Relaxed structures from a DFT study of P on O's site at the prismatic stacking fault on (11-20) in ZnO (P63mc)

They can include metastable forms and reference structures, such as a clean host or a free molecule. Learned potentials proposed many of the starting structures, and made any amorphous part.

A guest at one site (O119PZn120, charge -1), relaxed in r2SCAN:
240
Lattice="10.4233 0 0 0 11.2085 0 -2.6058 0 24.4823" pbc="T T T"
Zn 0.018 0.905 0.749
O 8.473 0.905 0.744
Zn 5.224 0.954 0.657
O 0.631 4.678 0.739
O 5.842 4.665 0.71
Zn 7.811 4.663 0.697
Zn -0.011 6.535 0.717
Zn 5.223 6.534 0.693
O 8.44 6.534 0.712
O 0.669 10.26 0.713
Zn 2.657 10.283 0.658
O 5.829 10.275 0.682
Zn 7.803 10.267 0.691
O 3.253 0.943 0.839
Zn 2.606 4.696 0.777
O 3.251 6.539 0.766
O 5.835 1.866 2.328
Zn 7.806 1.863 2.314
Zn -0.012 3.729 2.328
Zn 5.211 3.732 2.315
O 8.437 3.732 2.327
O 0.621 7.478 2.334
Zn 2.6 7.503 2.334
O 5.837 7.481 2.322
Zn 7.811 7.479 2.312
Zn 0.001 9.348 2.316
O 8.445 9.342 2.325
O 3.231 9.358 2.333
Zn 5.204 9.351 2.295
O 0.627 1.871 2.365
Zn 2.603 1.877 2.41
O 3.234 3.739 2.381
Zn 5.204 0.934 3.93
O 5.826 4.678 3.944
Zn 7.802 4.675 3.927
Zn -0.016 6.542 3.935
Zn 5.197 6.545 3.923
O 8.431 6.541 3.94
O 0.616 10.277 3.947
Zn 2.596 10.282 3.935
O 5.83 10.273 3.933
Zn 7.805 10.277 3.926
Zn -0.021 0.931 3.957
O 3.232 0.93 4.012
O 8.429 0.936 3.951
O 0.612 4.676 3.951
Zn 2.589 4.692 3.964
O 3.221 6.554 3.957
Zn 5.192 3.738 5.548
Zn 7.796 7.481 5.544
Zn -0.02 9.34 5.55
Zn 5.192 9.342 5.54
O 0.607 1.875 5.573
Zn 2.584 1.886 5.589
O 5.821 1.873 5.561
Zn 7.795 1.879 5.55
Zn -0.023 3.739 5.554
O 3.215 3.749 5.581
O 8.424 3.745 5.557
O 0.608 7.475 5.56
Zn 2.586 7.488 5.561
O 5.82 7.475 5.554
O 3.216 9.349 5.567
O 8.427 9.346 5.555
Zn -0.029 0.926 7.168
O 3.214 0.946 7.197
Zn 5.187 0.928 7.161
O 8.421 0.946 7.171
O 0.605 4.671 7.173
Zn 2.579 4.694 7.178
O 5.816 4.67 7.171
Zn 7.79 4.688 7.158
Zn -0.028 6.533 7.16
Zn 5.187 6.534 7.158
O 3.213 6.555 7.179
O 8.421 6.551 7.166
O 0.606 10.273 7.169
Zn 2.582 10.294 7.166
O 5.817 10.272 7.165
Zn 7.791 10.291 7.156
O 0.614 1.869 8.777
Zn 2.588 1.889 8.808
O 5.825 1.867 8.779
Zn 7.798 1.886 8.788
Zn -0.019 3.733 8.791
Zn 5.195 3.733 8.792
O 3.22 3.753 8.79
O 8.429 3.752 8.776
O 0.615 7.471 8.773
Zn 2.589 7.493 8.797
O 5.825 7.471 8.776
Zn 7.798 7.489 8.785
Zn -0.018 9.335 8.787
Zn 5.195 9.337 8.787
O 3.221 9.357 8.783
O 8.431 9.354 8.773
Zn -0.001 0.966 10.365
O 3.246 0.997 10.391
Zn 5.214 0.97 10.374
O 8.454 0.995 10.373
O 0.638 4.624 10.375
O 5.848 4.62 10.382
Zn 7.817 4.647 10.371
Zn 2.607 4.65 10.383
Zn 0 6.584 10.371
O 3.244 6.61 10.388
Zn 5.213 6.581 10.376
O 8.454 6.608 10.378
O 0.638 10.215 10.378
Zn 2.608 10.247 10.382
O 5.849 10.217 10.382
Zn 7.818 10.242 10.372
O 0.644 1.001 12.22
O 5.85 0.999 12.239
Zn 7.818 0.97 12.242
O 3.246 4.622 12.246
O 8.456 4.62 12.235
Zn 0.002 4.653 12.241
O 0.64 6.612 12.233
O 5.851 6.609 12.241
Zn 7.82 6.579 12.249
O 3.245 10.218 12.248
O 8.459 10.219 12.237
Zn 0.007 10.251 12.25
Zn 2.612 0.971 12.26
Zn 5.214 4.649 12.254
Zn 2.61 6.582 12.259
Zn 5.214 10.247 12.254
Zn -0.014 1.895 13.802
O 3.228 1.869 13.847
Zn 5.201 1.887 13.835
O 8.436 1.87 13.827
Zn 2.597 3.734 13.843
Zn 7.804 3.734 13.83
O 0.622 3.757 13.826
O 5.83 3.753 13.845
Zn -0.011 7.496 13.829
Zn 5.201 7.489 13.842
O 8.438 7.47 13.841
Zn 7.808 9.335 13.834
O 0.622 9.357 13.839
O 5.833 9.354 13.846
O 3.227 7.471 13.852
Zn 2.597 9.338 13.85
O 0.628 0.939 15.387
O 5.825 0.945 15.445
Zn 7.796 0.923 15.442
Zn -0.017 4.704 15.439
O 8.431 4.671 15.444
O 0.617 6.562 15.441
O 8.435 10.272 15.448
Zn 2.598 0.926 15.474
O 3.223 4.673 15.457
Zn 5.196 4.686 15.472
Zn 2.591 6.537 15.479
O 5.827 6.549 15.456
Zn 7.801 6.534 15.464
Zn -0.011 10.294 15.468
O 3.226 10.268 15.466
Zn 5.2 10.288 15.474
Zn -0.003 1.881 16.989
O 8.445 1.869 17.03
O 0.629 3.743 17.016
O 3.23 1.865 17.071
Zn 5.201 1.867 17.082
Zn 2.606 3.73 17.083
O 5.831 3.736 17.068
Zn 7.806 3.727 17.067
Zn -0.005 7.507 17.064
O 3.232 7.48 17.076
Zn 5.206 7.483 17.083
O 8.439 7.476 17.061
Zn 2.599 9.349 17.103
O 5.84 9.346 17.07
Zn 7.819 9.346 17.079
O 0.626 9.362 17.064
O 0.647 0.945 18.559
Zn 7.836 0.905 18.647
Zn 0 4.698 18.621
O 0.645 6.541 18.632
O 5.867 0.907 18.652
Zn 2.618 0.954 18.742
O -1.975 4.677 18.657
O 3.236 4.665 18.688
Zn 5.206 4.665 18.7
Zn 2.617 6.534 18.705
O 5.834 6.536 18.684
Zn 7.807 6.535 18.679
O -1.937 10.259 18.682
Zn 0.051 10.285 18.74
O 3.224 10.274 18.716
Zn 5.198 10.269 18.705
Zn -0.054 1.957 20.128
O -2.051 1.902 20.234
O 0.65 3.819 20.225
O 3.42 1.888 20.265
Zn 5.383 1.865 20.311
Zn 2.624 3.683 20.314
O 5.87 3.777 20.315
Zn 7.839 3.781 20.31
O -1.966 7.422 20.303
Zn 0.014 7.363 20.3
O 3.243 7.45 20.323
Zn 5.214 7.458 20.322
O 0.65 9.205 20.267
O 5.873 9.308 20.275
Zn 7.843 9.297 20.275
Zn 2.622 9.344 20.367
P 0.672 0.919 21.94
Zn 2.897 0.924 21.94
O 5.977 0.925 21.939
Zn 8.018 0.923 21.939
Zn 0.053 4.582 21.94
O 3.23 4.637 21.94
O -1.934 4.661 21.939
Zn 5.204 4.663 21.939
O 0.638 6.481 21.94
Zn 2.614 6.51 21.94
O 5.853 6.532 21.939
Zn 7.833 6.521 21.939
Zn -0.049 10.036 21.94
O -2.048 10.168 21.939
O 3.423 10.202 21.94
Zn 5.386 10.25 21.939
Zn 2.622 9.343 23.514
O -2.051 1.902 23.644
O 3.42 1.889 23.616
Zn 5.383 1.865 23.568
Zn 2.624 3.683 23.567
O 5.87 3.776 23.563
Zn 7.839 3.781 23.568
O -1.966 7.422 23.576
Zn 0.014 7.362 23.581
O 3.242 7.45 23.557
Zn 5.214 7.458 23.556
O 0.65 9.204 23.612
O 5.873 9.307 23.604
Zn 7.843 9.296 23.603
O 0.65 3.818 23.655
Zn -0.053 1.957 23.752

A guest at one site (O119PZn120, charge -1), relaxed in r2SCAN:
240
Lattice="10.4233 0 0 0 11.2085 0 -2.6058 0 24.4823" pbc="T T T"
O 3.258 0.798 0.75
Zn 0.027 0.891 0.74
Zn 5.229 0.938 0.651
O 8.48 0.902 0.741
Zn 7.99 4.668 0.705
Zn 5.231 6.486 0.704
Zn 0.023 6.583 0.705
O 8.477 6.58 0.7
O 0.642 10.225 0.713
Zn 2.621 10.165 0.718
O 5.85 10.253 0.694
Zn 7.821 10.261 0.694
O 0.556 4.705 0.781
O 6.027 4.691 0.753
O 3.257 6.621 0.792
Zn 2.554 4.76 0.889
O 0.67 1.854 2.333
Zn 2.659 1.878 2.278
O 5.831 1.869 2.301
Zn 7.805 1.862 2.311
Zn 5.225 3.757 2.276
O 5.843 7.468 2.33
Zn 7.813 7.466 2.316
Zn -0.009 9.338 2.337
Zn 5.224 9.338 2.313
O 8.441 9.337 2.332
Zn 0.02 3.708 2.368
O 8.474 3.708 2.364
O 0.632 7.481 2.358
Zn 2.608 7.5 2.396
O 3.252 9.342 2.385
O 3.254 3.746 2.459
Zn 0.002 0.942 3.935
Zn 5.205 0.945 3.915
O 8.447 0.937 3.945
O 5.837 4.668 3.947
Zn 7.807 4.667 3.933
Zn -0.01 6.531 3.947
Zn 5.212 6.535 3.934
O 8.438 6.536 3.946
O 5.838 10.284 3.942
Zn 7.813 10.283 3.932
O 3.233 0.954 3.953
O 0.629 4.673 3.984
Zn 2.605 4.681 4.029
O 3.236 6.544 4.001
O 0.622 10.281 3.953
Zn 2.601 10.307 3.953
Zn 7.807 1.874 5.546
Zn 5.206 3.735 5.55
Zn 7.804 7.481 5.547
Zn 5.199 9.346 5.543
O 0.618 1.871 5.568
Zn 2.598 1.88 5.555
O 5.831 1.867 5.553
Zn -0.019 3.733 5.576
O 3.234 3.736 5.633
O 8.431 3.742 5.571
O 0.614 7.478 5.571
Zn 2.591 7.498 5.584
O 5.828 7.479 5.564
Zn -0.014 9.343 5.555
O 8.433 9.347 5.56
O 3.223 9.359 5.577
Zn -0.02 0.928 7.166
O 3.219 0.949 7.185
Zn 5.192 0.931 7.156
O 8.429 0.946 7.174
O 0.61 4.674 7.191
Zn 2.584 4.697 7.204
O 5.824 4.672 7.179
Zn 7.796 4.69 7.166
Zn -0.022 6.535 7.169
Zn 5.193 6.535 7.163
O 3.218 6.558 7.199
O 8.427 6.554 7.175
O 0.611 10.274 7.178
Zn 2.586 10.298 7.176
O 5.823 10.274 7.173
Zn 7.796 10.292 7.159
O 0.619 1.866 8.784
Zn 2.595 1.886 8.799
O 5.829 1.865 8.781
Zn 7.803 1.884 8.79
Zn -0.017 3.729 8.8
O 3.227 3.75 8.81
Zn 5.2 3.733 8.794
O 8.433 3.75 8.784
O 0.617 7.476 8.785
Zn 2.592 7.498 8.81
O 5.828 7.473 8.785
Zn 7.802 7.492 8.79
Zn -0.016 9.34 8.794
Zn 5.199 9.34 8.791
O 3.225 9.361 8.793
O 8.433 9.358 8.781
Zn 0.003 0.974 10.378
O 3.245 1.003 10.395
Zn 5.214 0.975 10.377
O 8.456 1.002 10.385
O 0.64 4.622 10.384
Zn 2.609 4.647 10.395
O 5.85 4.62 10.388
Zn 7.817 4.648 10.375
Zn 0.001 6.581 10.376
O 3.246 6.61 10.399
Zn 5.214 6.581 10.379
O 8.455 6.608 10.384
O 0.639 10.223 10.387
O 5.85 10.223 10.388
Zn 2.609 10.253 10.386
Zn 7.819 10.251 10.376
O 0.64 1.002 12.245
O 5.85 1.004 12.247
Zn 0 4.647 12.245
O 8.455 4.619 12.241
O 0.639 6.609 12.241
O 5.851 6.609 12.248
O 8.456 10.222 12.244
Zn 2.609 0.976 12.263
Zn 7.82 0.974 12.253
O 3.247 4.623 12.258
Zn 5.215 4.648 12.256
Zn 2.608 6.583 12.265
Zn 7.819 6.58 12.251
O 3.245 10.224 12.253
Zn 0.002 10.252 12.253
Zn 5.214 10.252 12.256
Zn -0.012 1.886 13.84
Zn 5.198 1.884 13.844
O 8.435 1.866 13.848
O 0.621 3.749 13.828
Zn 2.594 3.732 13.848
Zn 7.801 3.729 13.83
O 5.828 3.751 13.849
Zn -0.016 7.498 13.829
Zn 5.198 7.492 13.842
O 8.433 7.474 13.845
Zn 2.594 9.341 13.849
Zn 7.802 9.339 13.838
O 0.619 9.36 13.845
O 3.224 1.866 13.859
O 3.224 7.475 13.857
O 5.828 9.359 13.852
Zn -0.022 4.697 15.434
O 8.427 4.673 15.441
O 0.613 6.557 15.439
O 0.613 0.948 15.453
Zn 2.587 0.931 15.483
O 5.824 0.947 15.46
Zn 7.798 0.928 15.468
O 3.219 4.672 15.461
Zn 5.191 4.69 15.468
Zn 2.587 6.535 15.477
Zn 7.795 6.535 15.463
O 5.821 6.554 15.459
Zn -0.02 10.298 15.462
O 3.218 10.275 15.466
Zn 5.191 10.292 15.475
O 8.428 10.274 15.455
O 0.628 3.736 17.005
Zn -0.009 1.879 17.082
O 3.226 1.867 17.085
Zn 5.201 1.875 17.089
O 8.435 1.87 17.066
Zn 2.6 3.735 17.089
O 5.825 3.742 17.063
Zn 7.798 3.733 17.056
Zn -0.015 7.498 17.054
O 3.223 7.48 17.075
Zn 5.198 7.481 17.088
O 8.431 7.477 17.062
Zn 2.594 9.346 17.095
O 5.827 9.347 17.074
Zn 7.804 9.343 17.079
O 0.617 9.359 17.06
O -1.978 4.673 18.649
Zn -0.002 4.681 18.608
O 0.63 6.543 18.636
Zn 2.6 0.945 18.723
O 5.841 0.938 18.69
Zn 7.82 0.942 18.699
O 0.627 0.954 18.684
O 3.231 4.669 18.691
Zn 5.201 4.667 18.701
Zn 2.607 6.535 18.703
O 5.832 6.536 18.689
Zn 7.807 6.531 18.686
O -1.984 10.28 18.681
Zn -0.005 10.307 18.684
O 3.233 10.284 18.696
Zn 5.207 10.283 18.703
O 0.648 3.746 20.178
Zn 0.002 7.5 20.24
O -1.936 1.854 20.302
O 3.225 1.869 20.336
Zn 5.199 1.862 20.325
O 5.868 3.708 20.271
Zn 7.837 3.708 20.266
O -1.974 7.481 20.276
O 3.238 7.468 20.308
Zn 5.207 7.466 20.319
O 0.646 9.342 20.251
Zn 2.618 9.338 20.324
O 5.835 9.337 20.304
Zn 7.808 9.338 20.298
Zn 0.053 1.878 20.359
Zn 2.619 3.757 20.361
Zn -0.052 4.76 21.748
O 0.652 6.621 21.845
O 0.652 0.798 21.887
O 5.874 0.902 21.894
Zn 7.844 0.891 21.895
O -2.05 4.705 21.854
O 3.422 4.691 21.885
Zn 5.385 4.668 21.93
Zn 2.625 6.486 21.933
O 5.871 6.58 21.935
Zn 7.84 6.583 21.929
O -1.964 10.225 21.922
Zn 0.015 10.165 21.919
O 3.244 10.253 21.943
Zn 5.215 10.261 21.942
Zn 2.624 0.938 21.986
Zn -0.048 1.63 23.559
O -2.047 1.762 23.559
O 3.424 1.796 23.56
Zn 5.387 1.844 23.559
Zn -2.403 3.726 23.559
P 0.674 3.722 23.559
Zn 2.899 3.727 23.56
O 5.978 3.728 23.559
Zn 0.055 7.385 23.559
O 3.232 7.44 23.56
O -1.933 7.464 23.559
Zn 5.205 7.466 23.559
O 0.639 9.284 23.559
Zn 2.615 9.313 23.56
O 5.854 9.335 23.559
Zn 7.834 9.324 23.559
